Relaxed structures from a DFT study of an O vacancy holding one H in amorphous In-Ga-Zn oxide (In:Ga:Zn = 2:1:3)

They can include metastable forms and reference structures, such as a clean host or a free molecule. Learned potentials proposed many of the starting structures, and made any amorphous part.

A periodic cell (Ga12HIn24O89Zn36, charge +1), relaxed in r2SCAN:
162
Lattice="12.5601 0 0 0 12.5601 0 0 0 12.5601" pbc="T T T"
O 3.117 0.541 0.042
O 0.015 1.351 0.174
In 8.729 2.659 0.305
H 8.634 4.994 0.324
O 0.905 10.984 0.287
O 5.555 2.252 0.442
Zn 2.917 8.258 0.352
In 9.187 9.735 0.427
Ga 6.089 0.499 0.664
In 3.447 2.47 1.02
O 7.811 0.828 1.084
O 10.255 11.646 1.051
Zn 12.397 7.962 1.191
O 7.091 9.93 1.174
O 10.309 1.735 1.333
In 3.087 11.255 1.293
O 1.387 3.273 1.435
O 3.679 4.919 1.499
O 6.606 6.576 1.481
O 12.02 6.118 1.718
O 1.758 7.597 1.749
In 1.632 5.425 1.821
Zn 12.158 11.196 1.77
O 5.224 11.92 1.811
Ga 9.153 0.242 2.194
O 8.015 3.458 2.212
Zn 7.421 8.187 2.246
In 12.385 2.086 2.254
O 9.311 8.806 2.28
Ga 7.569 5.255 2.378
Zn 4.913 6.024 2.428
O 12.27 9.358 2.536
O 3.46 9.64 2.741
Ga 6.421 10.83 2.838
O 2.541 12.534 2.802
O 4.36 2.276 2.94
O 12.243 0.124 2.963
O 8.935 6.152 3.137
Zn 6.17 2.992 3.176
Zn 10.847 5.65 3.158
O 8.053 11.615 3.316
O 11.394 3.72 3.366
Zn 4.271 0.364 3.469
Ga 10.702 8.883 3.457
In 1.635 9.072 3.53
O 6.162 4.914 3.638
Zn 9.503 3.077 3.655
O 9.46 1.115 3.841
O 6.511 9.175 3.765
O 1.79 4.866 3.905
Zn 2.97 3.226 3.955
O 1.28 2.146 4.123
O 4.281 6.872 4.077
Zn 4.585 8.847 4.116
O 10.997 7.285 4.339
Zn 10.841 12.384 4.283
O 5.552 11.884 4.398
In 1.313 0.029 4.537
O 10.57 10.424 4.486
Zn 8.675 10.274 4.731
O 7.014 2.418 4.821
O 1.07 10.561 4.796
Zn 2.575 6.286 4.879
In 0.254 3.709 5.048
In 7.368 0.342 5.088
In 8.744 6.48 5.178
O 9.287 4.328 5.254
O 1.652 7.895 5.323
O 4.089 3.61 5.545
In 5.25 5.554 5.517
Zn 12.336 7.433 5.739
O 8.73 8.549 5.7
O 11.956 12.448 5.855
O 2.914 0.236 5.975
Zn 12.101 10.481 5.963
O 4.641 9.286 6.065
Zn 8.367 2.857 6.204
O 12.395 5.531 6.188
O 6.845 6.692 6.244
O 7.569 11.033 6.168
Zn 4.741 11.794 6.2
Zn 5.653 2.741 6.292
In 6.718 8.944 6.336
O 11.498 2.777 6.431
O 8.803 0.981 6.595
Zn 3.02 2.153 6.567
O 5.856 0.929 6.713
Zn 10.69 1.041 6.692
O 3.418 6.231 6.794
O 1.51 3.381 6.916
O 11.655 8.848 6.925
In 10.587 4.56 7.042
O 9.46 6.316 7.221
In 3.007 8.428 7.191
Zn 9.843 8.284 7.322
O 5.873 4.447 7.489
In 1.35 5.344 7.701
Zn 8.273 11.915 7.738
O 1.829 10.059 7.793
O 8.706 3.622 7.985
In 2.47 12.063 8.096
Zn 4.232 4.978 8.238
In 7.689 5.527 8.222
O 4.64 11.568 8.193
In 0.231 2.366 8.31
O 7.104 9.369 8.345
O 0.493 0.231 8.365
O 3.248 1.539 8.358
Zn 0.339 9.007 8.438
O 10.113 11.42 8.438
Zn 5.537 0.802 8.6
O 1.294 7.259 8.555
O 11.961 4.4 8.742
O 10.774 1.577 8.796
Zn 5.388 10.02 8.974
O 3.91 8.648 9.139
O 7.529 0.432 9.188
Ga 11.472 12.457 9.207
O 2.708 4.82 9.31
O 9.466 8.47 9.25
In 8.828 2.09 9.473
O 6.757 6.75 9.695
Ga 10.087 10.143 9.728
Zn 3.08 2.746 9.843
O 11.888 9.752 9.886
O 9.146 5.456 10.011
Ga 7.636 8.491 9.964
Ga 10.881 4.903 10.15
O 5.043 1.862 10.191
O 1.125 2.111 10.249
Zn 4.978 7.494 10.338
O 2.692 11.72 10.269
Zn 2.963 9.782 10.47
In 1.599 6.69 10.562
O 11.749 6.483 10.75
O 6.052 9.158 10.731
Zn 10.262 7.618 10.936
Zn 4.263 0.186 10.986
O 11.776 12.081 10.998
Zn 7.902 12.233 10.959
O 7.752 3.095 11.056
O 8.885 10.554 11.06
O 9.391 1.05 11.346
Ga 5.908 3.01 11.32
O 1.488 8.694 11.324
In 1.269 0.207 11.46
O 5.731 4.828 11.451
O 3.563 6.934 11.53
In 7.639 5.798 11.561
Ga 0.037 9.848 11.594
O 3.092 3.367 11.717
O 11.226 3.883 11.682
O 8.47 7.846 11.678
O 6.032 12.057 11.656
In 0.81 3.307 11.896
Zn 3.908 5.121 12.1
O 1.188 5.407 12.182
Ga 10.865 0.552 12.373
O 11.217 8.877 12.429
O 3.812 9.91 12.391
Zn 5.777 10.109 12.35
Zn 11.734 5.569 12.529

A periodic cell (Ga12HIn24O89Zn36, charge +1), relaxed in HSE06:
162
Lattice="12.5601 0 0 0 12.5601 0 0 0 12.5601" pbc="T T T"
O 3.107 0.537 0.06
O 0.018 1.356 0.182
In 8.714 2.652 0.308
H 8.638 4.997 0.305
O 0.901 10.985 0.279
O 5.543 2.236 0.437
Zn 2.914 8.253 0.352
In 9.199 9.763 0.439
Ga 6.093 0.494 0.66
In 3.444 2.47 1.014
O 7.806 0.838 1.091
O 10.254 11.666 1.061
Zn 12.4 7.96 1.202
O 7.108 9.954 1.167
O 10.307 1.758 1.316
In 3.101 11.248 1.304
O 1.388 3.272 1.434
O 3.667 4.932 1.498
O 6.605 6.586 1.518
O 12.024 6.113 1.709
In 1.629 5.424 1.817
O 1.759 7.589 1.752
Zn 12.165 11.205 1.769
O 5.233 11.922 1.815
Ga 9.153 0.259 2.193
O 8.019 3.477 2.196
Zn 7.418 8.21 2.234
In 12.389 2.093 2.255
O 9.32 8.805 2.265
Ga 7.569 5.266 2.392
Zn 4.913 6.014 2.434
O 12.272 9.362 2.537
O 3.444 9.629 2.749
Ga 6.43 10.846 2.841
O 2.546 12.503 2.815
O 4.351 2.287 2.926
O 12.258 0.14 2.955
Zn 6.178 2.99 3.173
Zn 10.863 5.659 3.162
O 8.943 6.137 3.157
O 8.047 11.641 3.33
O 11.415 3.719 3.369
Zn 4.272 0.377 3.453
Ga 10.701 8.886 3.451
In 1.628 9.078 3.533
Zn 9.521 3.083 3.637
O 6.163 4.903 3.644
O 9.493 1.124 3.817
O 6.506 9.195 3.75
O 1.777 4.873 3.9
Zn 2.966 3.24 3.952
O 1.285 2.147 4.139
O 4.283 6.855 4.084
Zn 4.589 8.835 4.117
O 11.008 7.296 4.331
Zn 10.855 12.381 4.271
O 5.544 11.902 4.406
In 1.313 0.028 4.536
O 10.555 10.422 4.475
Zn 8.666 10.276 4.743
O 7.016 2.396 4.813
O 1.056 10.568 4.779
Zn 2.571 6.29 4.88
In 7.351 0.33 5.101
In 0.259 3.704 5.057
In 8.742 6.47 5.183
O 9.298 4.322 5.254
O 1.651 7.904 5.312
In 5.253 5.559 5.508
O 4.076 3.613 5.554
Zn 12.341 7.428 5.737
O 8.724 8.536 5.697
O 11.956 12.447 5.846
Zn 12.092 10.479 5.948
O 2.89 0.236 5.989
O 4.654 9.219 6.072
Zn 8.389 2.836 6.186
O 12.399 5.524 6.194
O 6.851 6.68 6.218
O 7.563 11.024 6.179
Zn 4.724 11.861 6.21
Zn 5.655 2.752 6.27
In 6.722 8.925 6.336
O 11.501 2.787 6.436
O 8.822 0.959 6.553
Zn 2.993 2.153 6.583
O 5.862 0.949 6.724
Zn 10.71 1.047 6.697
O 3.4 6.241 6.793
O 1.492 3.383 6.938
O 11.657 8.845 6.927
In 10.585 4.555 7.038
O 9.451 6.3 7.217
In 3.015 8.43 7.195
Zn 9.844 8.273 7.323
O 5.876 4.457 7.464
In 1.331 5.339 7.721
Zn 8.298 11.937 7.728
O 1.84 10.053 7.802
O 8.696 3.601 7.972
In 2.46 12.064 8.112
Zn 4.217 4.983 8.192
In 7.688 5.503 8.207
O 4.631 11.568 8.197
In 0.22 2.375 8.327
O 7.091 9.32 8.336
O 0.487 0.249 8.361
O 3.249 1.526 8.364
Zn 0.34 9.004 8.441
O 10.119 11.43 8.46
Zn 5.535 0.801 8.607
O 1.281 7.238 8.585
O 11.948 4.405 8.736
O 10.768 1.585 8.798
Zn 5.39 10.004 8.948
O 3.904 8.652 9.143
O 7.544 0.447 9.184
Ga 11.475 12.473 9.217
O 2.712 4.801 9.291
O 9.467 8.486 9.253
In 8.829 2.101 9.481
O 6.756 6.72 9.676
Ga 10.089 10.151 9.739
Zn 3.069 2.752 9.838
O 11.891 9.764 9.897
O 9.135 5.404 9.986
Ga 7.632 8.454 9.952
Ga 10.882 4.907 10.15
O 5.037 1.863 10.198
O 1.12 2.112 10.258
Zn 4.978 7.502 10.338
O 2.678 11.727 10.281
Zn 2.957 9.786 10.482
In 1.599 6.691 10.577
O 6.062 9.149 10.723
O 11.724 6.481 10.767
Zn 4.251 0.196 11.002
Zn 10.265 7.647 10.952
O 11.781 12.107 11.001
Zn 7.911 12.238 10.951
O 7.744 3.075 11.067
O 8.91 10.567 11.083
O 9.393 1.06 11.346
Ga 5.902 3.005 11.326
O 1.484 8.69 11.332
In 1.266 0.208 11.478
O 5.744 4.821 11.463
In 7.657 5.771 11.527
O 3.557 6.929 11.523
Ga 0.039 9.845 11.599
O 3.091 3.362 11.725
O 11.249 3.875 11.662
O 8.458 7.82 11.655
O 6.034 12.061 11.655
In 0.816 3.304 11.899
Zn 3.916 5.119 12.102
O 1.188 5.4 12.173
Zn 5.79 10.111 12.336
Ga 10.866 0.572 12.374
O 11.215 8.886 12.434
O 3.817 9.911 12.407
Zn 11.732 5.547 12.53

A periodic cell (Ga12HIn24O89Zn36, net moment 1 μB), relaxed in r2SCAN:
162
Lattice="12.5601 0 0 0 12.5601 0 0 0 12.5601" pbc="T T T"
O 11.151 9.063 0.012
O 3.105 0.642 0.08
Zn 10.812 5.458 0.164
O 12.4 1.419 0.325
O 5.699 2.138 0.326
H 9.127 5.358 0.311
Zn 2.911 8.321 0.432
O 1.024 11.025 0.473
O 8.037 12.44 0.507
In 8.079 2.867 0.629
In 9.121 10.153 0.593
Ga 6.268 0.404 0.68
In 3.591 2.569 0.94
O 9.827 1.887 1.143
Zn 12.327 7.94 1.131
O 7.001 9.898 1.229
O 10.398 11.787 1.227
In 3.1 11.282 1.315
O 1.522 3.241 1.361
O 3.696 4.954 1.455
O 11.961 6.052 1.544
O 6.579 6.658 1.539
In 1.613 5.424 1.716
O 1.695 7.564 1.726
O 5.237 11.938 1.832
Zn 12.204 11.205 1.857
Ga 8.892 0.488 2.203
O 7.302 1.641 2.229
Ga 7.53 5.261 2.291
Zn 7.417 8.241 2.255
O 9.266 8.919 2.322
In 0.132 2.038 2.387
Zn 4.908 6.02 2.42
O 12.26 9.309 2.558
O 3.447 9.547 2.688
O 4.334 2.325 2.905
Ga 6.39 10.845 2.893
O 2.583 12.514 2.872
O 12.35 0.135 3.069
Zn 10.907 5.612 3.102
O 8.974 6.007 3.053
Zn 6.201 2.834 3.276
O 11.602 3.731 3.28
Zn 4.333 0.428 3.409
O 8.009 11.678 3.369
O 6.197 4.781 3.541
Ga 10.687 8.893 3.469
In 1.608 9.036 3.497
O 9.626 1.102 3.834
O 1.837 4.907 3.841
O 6.475 9.193 3.837
Zn 3.032 3.292 3.927
O 4.34 6.817 4.105
Zn 4.541 8.834 4.119
O 1.4 2.165 4.202
Zn 10.116 2.876 4.259
O 10.962 7.242 4.297
Zn 10.896 12.33 4.324
O 5.493 11.9 4.455
O 10.627 10.4 4.551
In 1.377 12.553 4.607
Zn 8.728 10.341 4.755
O 1.133 10.521 4.798
Zn 2.604 6.287 4.905
O 6.937 2.438 5.009
In 0.36 3.792 5.056
In 8.806 6.469 5.112
In 7.31 0.345 5.151
O 9.263 4.355 5.259
O 1.624 7.874 5.303
In 5.307 5.478 5.482
O 4.051 3.595 5.608
O 8.723 8.543 5.628
Zn 12.301 7.433 5.725
O 12.06 12.429 5.915
O 11.282 2.799 5.992
O 2.852 0.231 6.121
O 4.572 9.301 6.056
Zn 12.245 10.472 6.075
Zn 8.354 2.836 6.237
O 12.39 5.555 6.203
O 6.881 6.657 6.152
In 6.693 8.956 6.241
O 7.611 11.04 6.205
Zn 4.632 11.81 6.246
O 8.895 0.959 6.541
Zn 5.597 2.708 6.461
Zn 2.921 2.175 6.587
O 5.805 0.88 6.79
Zn 10.836 1.04 6.792
O 3.352 6.279 6.814
O 1.359 3.4 6.921
O 11.644 8.822 6.928
In 10.605 4.505 7.052
O 9.492 6.302 7.187
In 2.923 8.481 7.178
Zn 9.814 8.285 7.266
O 5.857 4.467 7.466
O 1.639 10.077 7.732
Zn 8.396 11.971 7.724
In 1.297 5.366 7.782
O 8.683 3.617 7.963
In 7.691 5.553 8.135
Zn 4.209 5.034 8.181
In 2.313 12.05 8.219
O 6.937 9.306 8.267
O 4.517 11.606 8.256
O 2.668 1.643 8.417
In 0.478 2.273 8.529
Zn 0.236 8.984 8.527
O 10.162 11.508 8.519
O 0.335 0.175 8.697
Zn 5.756 0.61 8.683
O 10.863 1.787 8.675
O 1.193 7.244 8.693
O 11.977 4.433 8.754
Zn 5.301 10.033 8.954
O 9.348 8.51 9.133
O 3.777 8.724 9.139
O 7.652 0.443 9.229
O 2.728 4.752 9.255
In 8.901 2.196 9.544
Ga 11.234 0.107 9.57
O 6.67 6.734 9.582
Ga 10.016 10.143 9.686
Zn 3.086 2.823 9.89
O 9.083 5.304 9.933
Ga 7.579 8.484 9.882
O 4.999 1.83 9.979
O 11.696 9.445 10.017
Ga 10.881 5.009 10.127
Zn 4.905 7.545 10.265
O 2.62 11.738 10.356
O 1.185 2.194 10.557
Zn 2.913 9.809 10.576
In 1.408 6.791 10.725
O 6.014 9.149 10.693
O 9.879 0.788 10.888
Zn 4.216 0.214 10.987
O 11.615 6.488 11.005
Zn 7.922 12.23 11.021
O 7.683 2.846 11.139
Zn 10.343 7.907 11.057
O 8.863 10.501 11.074
Ga 5.727 3.018 11.228
O 11.936 11.852 11.18
In 7.693 5.888 11.431
O 1.381 8.801 11.432
O 3.518 7.038 11.52
O 8.444 7.817 11.544
In 1.245 0.257 11.63
O 3.753 3.433 11.602
O 11.061 3.868 11.6
O 5.95 4.851 11.645
O 5.897 12.028 11.591
Ga 12.502 10.041 11.658
In 0.478 3.4 12.027
O 1.383 5.281 12.114
Zn 4.008 5.287 12.074
Zn 5.784 10.132 12.309
O 3.816 9.927 12.416
Ga 10.699 0.67 12.54

A periodic cell (Ga12HIn24O89Zn36, net moment 1 μB), relaxed in HSE06:
162
Lattice="12.5601 0 0 0 12.5601 0 0 0 12.5601" pbc="T T T"
O 11.154 9.077 0.028
O 3.097 0.634 0.097
Zn 10.82 5.45 0.164
O 12.41 1.423 0.34
O 5.682 2.115 0.323
H 9.098 5.308 0.311
Zn 2.91 8.318 0.433
O 1.032 11.028 0.472
O 8.047 12.459 0.518
In 8.093 2.879 0.602
In 9.131 10.212 0.627
Ga 6.274 0.398 0.672
In 3.589 2.559 0.934
O 9.826 1.917 1.127
Zn 12.329 7.947 1.144
O 7.014 9.932 1.228
O 10.411 11.819 1.231
In 3.104 11.271 1.321
O 1.533 3.24 1.364
O 3.683 4.973 1.459
O 11.96 6.056 1.547
O 6.575 6.687 1.574
In 1.61 5.428 1.72
O 1.692 7.56 1.727
O 5.245 11.949 1.838
Zn 12.216 11.219 1.854
Ga 8.889 0.533 2.207
O 7.322 1.686 2.198
Zn 7.417 8.279 2.25
Ga 7.546 5.293 2.272
O 9.271 8.946 2.322
In 0.159 2.046 2.4
Zn 4.912 6.018 2.416
O 12.26 9.319 2.569
O 3.433 9.532 2.695
O 4.321 2.329 2.895
Ga 6.397 10.871 2.899
O 2.584 12.476 2.885
O 12.373 0.15 3.066
Zn 10.926 5.62 3.108
O 8.989 5.997 3.059
Zn 6.197 2.812 3.266
O 11.639 3.736 3.286
Zn 4.323 0.429 3.398
O 7.999 11.719 3.387
O 6.222 4.756 3.501
Ga 10.686 8.905 3.472
In 1.599 9.048 3.5
O 9.662 1.131 3.805
O 1.829 4.915 3.844
O 6.467 9.222 3.833
Zn 3.029 3.309 3.922
O 4.363 6.777 4.131
Zn 4.542 8.813 4.114
O 1.409 2.167 4.22
Zn 10.143 2.899 4.248
O 10.96 7.256 4.3
Zn 10.905 12.341 4.305
O 10.61 10.412 4.544
O 5.484 11.921 4.47
In 1.373 12.546 4.61
Zn 8.717 10.354 4.767
O 1.122 10.524 4.799
Zn 2.616 6.284 4.925
O 6.928 2.421 5.007
In 0.37 3.795 5.071
In 8.836 6.473 5.109
In 7.285 0.335 5.182
O 9.271 4.36 5.262
O 1.621 7.881 5.27
In 5.389 5.43 5.411
O 4.045 3.613 5.609
O 8.718 8.54 5.62
Zn 12.314 7.427 5.723
O 12.053 12.436 5.901
O 11.282 2.817 5.991
O 2.83 0.23 6.128
O 6.908 6.637 6.103
O 4.576 9.239 6.052
Zn 12.218 10.476 6.056
Zn 8.373 2.823 6.211
O 12.394 5.55 6.216
In 6.69 8.933 6.218
O 7.602 11.035 6.224
Zn 4.62 11.865 6.262
Zn 5.588 2.71 6.447
O 8.908 0.944 6.505
Zn 2.877 2.172 6.588
O 5.809 0.895 6.815
Zn 10.853 1.059 6.793
O 1.336 3.398 6.941
O 3.233 6.308 6.854
O 11.645 8.82 6.924
In 10.608 4.505 7.056
O 9.49 6.294 7.186
In 2.924 8.493 7.172
Zn 9.812 8.286 7.264
O 5.864 4.485 7.41
Zn 8.424 11.989 7.72
In 1.289 5.368 7.809
O 1.651 10.062 7.762
O 8.673 3.597 7.947
Zn 4.192 5.054 8.093
In 7.694 5.529 8.101
O 6.891 9.223 8.235
In 2.306 12.048 8.235
O 4.514 11.604 8.261
O 2.659 1.63 8.421
In 0.486 2.272 8.55
Zn 0.225 8.966 8.533
O 10.163 11.511 8.547
O 0.329 0.185 8.677
Zn 5.762 0.604 8.704
O 10.864 1.789 8.679
O 11.964 4.43 8.755
O 1.124 7.206 8.764
Zn 5.289 10.003 8.917
O 9.323 8.546 9.118
O 3.76 8.719 9.141
O 7.668 0.45 9.23
O 2.756 4.714 9.218
In 8.908 2.2 9.541
Ga 11.243 0.113 9.574
O 6.663 6.682 9.551
Ga 10.007 10.148 9.71
Ga 7.559 8.429 9.845
Zn 3.093 2.827 9.884
O 9.089 5.245 9.911
O 4.993 1.826 9.992
O 11.679 9.438 10.03
Ga 10.888 5.001 10.136
Zn 4.888 7.551 10.268
O 2.615 11.742 10.364
O 1.185 2.186 10.569
Zn 2.901 9.811 10.584
O 6.024 9.129 10.676
In 1.379 6.801 10.768
O 9.898 0.802 10.893
Zn 4.214 0.211 11.008
O 11.576 6.484 11.033
Zn 7.945 12.236 11.025
O 7.68 2.835 11.132
Zn 10.329 7.926 11.085
O 8.891 10.512 11.117
Ga 5.719 3.007 11.242
O 11.961 11.856 11.169
In 7.703 5.84 11.373
O 1.371 8.806 11.445
O 3.505 7.028 11.522
O 8.425 7.761 11.494
In 1.249 0.254 11.646
O 3.753 3.429 11.615
O 11.088 3.864 11.603
O 5.909 12.025 11.591
O 5.965 4.834 11.663
Ga 12.493 10.046 11.661
In 0.491 3.391 12.034
O 1.36 5.279 12.125
Zn 4.017 5.282 12.082
Zn 5.799 10.123 12.289
O 3.823 9.926 12.427
Ga 10.705 0.701 12.549

A periodic cell (Ga12HIn24O89Zn36, charge -1), relaxed in r2SCAN:
162
Lattice="12.5601 0 0 0 12.5601 0 0 0 12.5601" pbc="T T T"
O 3.113 0.489 0.033
Zn 11.565 5.599 0.079
H 10.144 6.349 0.111
O 12.554 1.333 0.254
O 5.476 2.263 0.283
In 8.598 2.752 0.27
Zn 2.938 8.214 0.294
O 0.919 10.971 0.316
In 9.204 9.739 0.445
Ga 6.05 0.535 0.622
In 3.41 2.414 1.023
O 7.748 0.906 1.094
O 10.219 11.692 1.079
O 7.094 9.976 1.207
O 10.232 1.812 1.31
Zn 12.423 7.916 1.252
In 3.091 11.236 1.305
O 3.73 4.943 1.438
O 1.41 3.253 1.477
O 6.548 6.667 1.625
In 1.673 5.424 1.81
O 1.827 7.645 1.759
Zn 12.125 11.199 1.766
O 5.213 11.968 1.804
O 12.174 6.089 1.873
Ga 9.117 0.327 2.192
In 12.376 2.088 2.285
O 7.983 3.512 2.257
Zn 7.43 8.238 2.302
O 9.312 8.854 2.325
Ga 7.51 5.302 2.441
Zn 4.87 6.04 2.502
O 12.267 9.364 2.56
O 3.504 9.719 2.825
Ga 6.412 10.891 2.841
O 2.527 12.556 2.789
O 4.388 2.276 2.915
O 12.218 0.118 2.975
Zn 10.847 5.688 3.177
O 8.925 6.158 3.18
Zn 6.158 3.032 3.295
O 8.031 11.692 3.336
O 11.412 3.727 3.365
Zn 4.248 0.372 3.485
Ga 10.71 8.9 3.5
In 1.658 9.097 3.527
Zn 9.515 3.123 3.62
O 6.133 4.939 3.739
O 9.478 1.168 3.837
O 6.564 9.254 3.816
O 1.87 4.858 3.894
Zn 2.999 3.215 3.969
O 1.296 2.137 4.118
O 4.307 6.925 4.131
Zn 4.637 8.873 4.162
Zn 10.799 12.388 4.289
O 10.981 7.307 4.383
O 5.529 11.892 4.406
In 1.297 0.03 4.539
O 10.512 10.435 4.524
Zn 8.596 10.223 4.693
Zn 2.573 6.334 4.839
O 1.049 10.568 4.805
O 7.024 2.414 4.902
In 0.279 3.732 5.029
In 7.327 0.332 5.144
In 8.725 6.452 5.236
O 9.346 4.332 5.262
O 1.636 7.923 5.294
O 4.166 3.537 5.544
In 5.185 5.542 5.678
Zn 12.347 7.436 5.763
O 8.736 8.528 5.755
O 11.948 12.446 5.836
O 2.933 0.189 5.974
Zn 12.074 10.487 5.978
O 4.668 9.35 6.118
Zn 8.466 2.832 6.179
O 12.441 5.543 6.195
O 7.543 11.006 6.184
Zn 4.705 11.685 6.213
O 6.826 6.69 6.296
Zn 5.731 2.766 6.438
O 11.541 2.758 6.409
In 6.739 8.909 6.419
Zn 3.077 2.135 6.527
O 8.822 0.933 6.597
O 5.785 0.907 6.734
Zn 10.725 1.044 6.729
O 3.395 6.254 6.731
O 1.557 3.408 6.783
O 11.665 8.854 6.953
In 10.671 4.546 7.074
In 3.034 8.382 7.223
O 9.483 6.281 7.257
Zn 9.864 8.248 7.379
O 5.894 4.43 7.606
In 1.545 5.332 7.622
Zn 8.369 11.811 7.729
O 1.872 10.016 7.829
O 8.757 3.586 7.965
In 2.43 12.027 8.1
O 0.437 0.133 8.335
O 2.773 1.589 8.325
In 0.399 2.292 8.26
O 4.628 11.538 8.253
In 7.774 5.465 8.356
O 7.171 9.37 8.411
O 1.397 7.265 8.49
Zn 0.358 8.959 8.462
O 10.146 11.35 8.466
Zn 5.722 0.62 8.617
O 12.07 4.302 8.716
O 10.794 1.549 8.771
Zn 4.537 4.767 8.919
Zn 5.435 9.993 9.026
O 3.995 8.601 9.15
O 7.607 0.345 9.176
Ga 11.458 12.444 9.248
O 2.663 4.78 9.341
O 9.534 8.418 9.314
In 8.87 2.063 9.446
O 6.863 6.711 9.81
Ga 10.143 10.087 9.78
Zn 2.956 2.671 9.888
O 11.968 9.801 9.909
O 4.888 1.687 10.037
O 9.275 5.368 10.026
Ga 7.704 8.452 10.036
Ga 11.056 4.919 10.124
O 1.009 2.037 10.323
O 2.625 11.658 10.276
Zn 5.056 7.443 10.387
Zn 2.973 9.728 10.418
O 11.907 6.542 10.497
In 1.555 6.625 10.529
O 5.277 4.599 10.732
O 6.09 9.135 10.77
O 7.619 2.967 10.912
Zn 4.222 0.055 10.961
O 11.737 12.115 11.046
Zn 7.941 12.234 10.99
Ga 5.797 2.89 11.104
Zn 10.384 7.535 11.126
O 8.951 10.587 11.091
O 1.534 8.657 11.305
O 9.368 1.09 11.356
In 1.231 0.193 11.497
O 3.573 6.884 11.506
Ga 0.107 9.812 11.618
O 6.041 12.047 11.64
O 2.962 3.295 11.742
O 11.283 3.892 11.672
O 8.533 7.946 11.735
In 7.97 5.732 11.765
In 0.758 3.314 11.943
Zn 3.86 5.042 12.032
O 1.1 5.438 12.237
Ga 10.828 0.61 12.402
O 3.83 9.898 12.399
Zn 5.792 10.095 12.373
O 11.291 8.896 12.483

A periodic cell (Ga12HIn24O89Zn36, charge -1), relaxed in HSE06:
162
Lattice="12.5601 0 0 0 12.5601 0 0 0 12.5601" pbc="T T T"
Zn 11.621 5.611 0.041
O 3.102 0.488 0.052
H 10.155 6.348 0.152
O 12.547 1.334 0.257
O 5.463 2.253 0.275
In 8.582 2.773 0.289
Zn 2.932 8.212 0.29
O 0.916 10.973 0.309
In 9.215 9.734 0.446
Ga 6.053 0.538 0.617
In 3.413 2.418 1.018
O 7.745 0.921 1.086
O 10.218 11.702 1.085
O 7.111 9.98 1.192
O 10.222 1.826 1.291
Zn 12.432 7.923 1.256
In 3.103 11.233 1.314
O 3.721 4.951 1.425
O 1.408 3.247 1.478
O 6.586 6.636 1.648
In 1.674 5.422 1.803
O 12.175 6.082 1.84
O 1.826 7.639 1.76
Zn 12.133 11.218 1.764
O 5.222 11.969 1.8
Ga 9.113 0.346 2.183
In 12.367 2.101 2.284
O 7.966 3.497 2.3
Zn 7.42 8.248 2.292
O 9.322 8.828 2.3
Ga 7.513 5.282 2.51
Zn 4.88 6.025 2.493
O 12.27 9.377 2.546
O 3.489 9.711 2.826
Ga 6.423 10.906 2.835
O 2.527 12.524 2.802
O 4.373 2.281 2.907
O 12.225 0.142 2.969
Zn 10.869 5.701 3.183
O 8.934 6.13 3.236
Zn 6.158 3.013 3.311
O 8.026 11.714 3.335
O 11.417 3.728 3.378
Zn 4.245 0.376 3.474
Ga 10.714 8.902 3.482
In 1.65 9.111 3.523
Zn 9.517 3.122 3.643
O 9.498 1.169 3.819
O 6.107 4.92 3.754
O 6.558 9.273 3.789
O 1.849 4.867 3.887
Zn 2.99 3.23 3.964
O 1.297 2.14 4.134
O 4.293 6.917 4.107
Zn 4.64 8.865 4.163
Zn 10.804 12.382 4.276
O 11.027 7.322 4.351
O 5.528 11.911 4.407
In 1.29 0.032 4.537
O 10.495 10.429 4.5
Zn 8.584 10.213 4.688
Zn 2.562 6.353 4.818
O 1.024 10.578 4.777
O 7.028 2.4 4.92
In 0.278 3.725 5.041
In 7.316 0.326 5.156
O 9.332 4.319 5.298
In 8.67 6.429 5.271
O 1.637 7.944 5.279
O 4.142 3.542 5.554
In 5.16 5.555 5.671
Zn 12.358 7.434 5.754
O 8.736 8.511 5.754
O 11.939 12.443 5.827
O 2.908 0.186 5.98
Zn 12.059 10.482 5.957
O 4.672 9.336 6.121
Zn 8.469 2.813 6.213
O 12.443 5.54 6.203
O 6.766 6.75 6.174
O 7.541 10.999 6.17
Zn 4.692 11.72 6.216
Zn 5.719 2.775 6.418
O 11.535 2.766 6.415
In 6.74 8.908 6.428
Zn 3.045 2.131 6.529
O 8.83 0.913 6.585
O 5.78 0.918 6.744
Zn 10.736 1.044 6.741
O 3.375 6.276 6.718
O 1.535 3.414 6.802
O 11.662 8.846 6.949
In 10.668 4.549 7.067
In 3.038 8.4 7.224
O 9.436 6.25 7.281
Zn 9.864 8.227 7.365
O 5.921 4.45 7.573
In 1.562 5.339 7.616
Zn 8.366 11.8 7.724
O 1.866 10.022 7.816
O 8.765 3.56 8.013
In 2.417 12.032 8.111
O 0.428 0.147 8.327
O 2.755 1.584 8.328
In 0.394 2.3 8.273
O 4.609 11.543 8.258
O 7.184 9.411 8.402
In 7.799 5.399 8.459
O 1.389 7.254 8.508
Zn 0.358 8.968 8.454
O 10.149 11.369 8.48
Zn 5.717 0.615 8.623
O 12.048 4.306 8.708
O 10.794 1.553 8.782
Zn 4.573 4.777 8.905
Zn 5.437 9.99 9.01
O 3.977 8.631 9.149
O 7.606 0.33 9.175
O 2.688 4.772 9.312
O 9.524 8.434 9.3
Ga 11.464 12.458 9.26
In 8.87 2.026 9.467
O 6.797 6.754 9.646
Ga 10.125 10.104 9.776
Zn 2.953 2.683 9.879
O 11.94 9.765 9.919
O 4.881 1.69 10.038
Ga 7.682 8.404 10.002
Ga 11.07 4.902 10.127
O 9.298 5.386 10.078
O 1.003 2.037 10.329
O 2.609 11.671 10.285
Zn 5.052 7.447 10.363
Zn 2.968 9.741 10.439
In 1.571 6.637 10.531
O 11.917 6.515 10.563
O 5.264 4.583 10.72
O 6.102 9.123 10.761
O 7.612 2.913 10.919
Zn 4.207 0.075 10.973
Zn 10.411 7.602 11.03
O 11.752 12.108 11.046
Zn 7.94 12.223 10.993
Ga 5.797 2.89 11.102
O 8.963 10.578 11.112
O 9.376 1.065 11.349
O 1.523 8.663 11.309
In 1.229 0.198 11.513
O 3.571 6.892 11.489
Ga 0.096 9.821 11.618
O 6.035 12.05 11.642
O 2.958 3.277 11.746
O 11.318 3.896 11.67
O 8.544 7.899 11.702
In 0.773 3.306 11.949
Zn 3.844 5.04 12.012
In 8.28 5.719 11.99
O 1.156 5.424 12.221
Ga 10.824 0.611 12.405
O 3.832 9.9 12.413
Zn 5.801 10.097 12.356
O 11.286 8.887 12.472
